Relaxed crystal structures

NaZnZr2F11 (C2/m), relaxed in PBE:
{"group": "C2/m", "cell": {"a": 9.22, "b": 6.816, "c": 7.855, "beta": 116.01}, "sites": [["Na", "2a", 0, 0, 0], ["Zn", "2c", 0, 0, 0.5], ["Zr", "4i", 0.4932, 0, 0.7632], ["F", "2d", 0, 0.5, 0.5], ["F", "4g", 0, 0.3295, 0], ["F", "4i", 0.2472, 0, 0.6484], ["F", "4i", 0.2704, 0, 0.1122], ["F", "8j", 0.016, 0.2063, 0.3123]]}

NaLi(BF4)2 (C2/m), relaxed in PBE:
{"group": "C2/m", "cell": {"a": 8.075, "b": 5.224, "c": 7.025, "beta": 92.14}, "sites": [["Li", "2a", 0, 0, 0], ["Na", "2c", 0, 0, 0.5], ["B", "4i", 0.353, 0, 0.2337], ["F", "4i", 0.2335, 0, 0.084], ["F", "4i", 0.278, 0, 0.4112], ["F", "8j", 0.4544, 0.2224, 0.2215]]}

NaLi(BF4)2 (P-3m1), relaxed in PBE:
{"group": "P-3m1", "cell": {"a": 5.078, "c": 6.596}, "sites": [["Na", "1a", 0, 0, 0], ["Li", "1b", 0, 0, 0.5], ["B", "2d", "1/3", "2/3", 0.2318], ["F", "2d", "1/3", "2/3", 0.0193], ["F", "6i", 0.1811, 0.8189, 0.3023]]}

NaB2F7 (Cmcm), relaxed in PBE:
{"group": "Cmcm", "cell": {"a": 5.719, "b": 9.261, "c": 12.213}, "sites": [["Na", "4a", 0, 0, 0], ["B", "8f", 0, 0.3555, 0.1318], ["F", "4c", 0, 0.2888, 0.25], ["F", "8f", 0, 0.2351, 0.0655], ["F", "16h", 0.2014, 0.4365, 0.1238]]}

NaB2F7 (C2/c), relaxed in PBE:
{"group": "C2/c", "cell": {"a": 7.251, "b": 9.035, "c": 11.575, "beta": 125.85}, "sites": [["Na", "4a", 0, 0, 0], ["B", "8f", 0.2408, 0.1456, 0.3358], ["F", "4e", 0, 0.2249, 0.25], ["F", "8f", 0.3908, 0.2592, 0.4117], ["F", "8f", 0.2592, 1.0859, 0.2336], ["F", "8f", 0.2319, 1.0412, 0.4194]]}

NaLi(BF4)2 (Cm), no spin, relaxed in PBE:
{"group": "Cm", "cell": {"a": 6.837, "b": 6.5, "c": 6.952, "beta": 92.83}, "sites": [["Na", "2a", 0, 0, 0], ["Li", "2a", 0.2483, 0, 0.5297], ["B", "2a", 0.5076, 0, 0.9443], ["B", "2a", 0.8628, 0, 0.4851], ["F", "2a", 0.3713, 0, 0.0878], ["F", "2a", 0.4081, 0, 0.7593], ["F", "2a", 0.9863, 0, 0.6576], ["F", "2a", 0.9941, 0, 0.3312], ["F", "4b", 0.1295, 0.3245, 0.9612], ["F", "4b", 0.2483, 0.3213, 0.4768]]}

NaB2F7 (C2), no spin, relaxed in PBE:
{"group": "C2", "cell": {"a": 6.947, "b": 8.62, "c": 4.926, "beta": 100.67}, "sites": [["Na", "2a", 0, 0.582, 0], ["B", "4c", 0.1875, 0.9253, 0.4187], ["F", "2b", 0, 0.0015, 0.5], ["F", "4c", 0.1288, 0.7847, 0.2982], ["F", "4c", 0.2436, 0.0304, 0.2377], ["F", "4c", 0.3185, 0.9126, 0.6646]]}

NaB2F7 (C2), relaxed in PBE:
{"group": "C2", "cell": {"a": 6.947, "b": 8.623, "c": 4.925, "beta": 100.65}, "sites": [["Na", "2a", 0, 0.582, 0], ["B", "4c", 0.1876, 0.9251, 0.4188], ["F", "2b", 0, 0.0012, 0.5], ["F", "4c", 0.129, 0.7845, 0.2982], ["F", "4c", 0.2437, 0.0302, 0.2378], ["F", "4c", 0.3185, 0.9124, 0.6649]]}
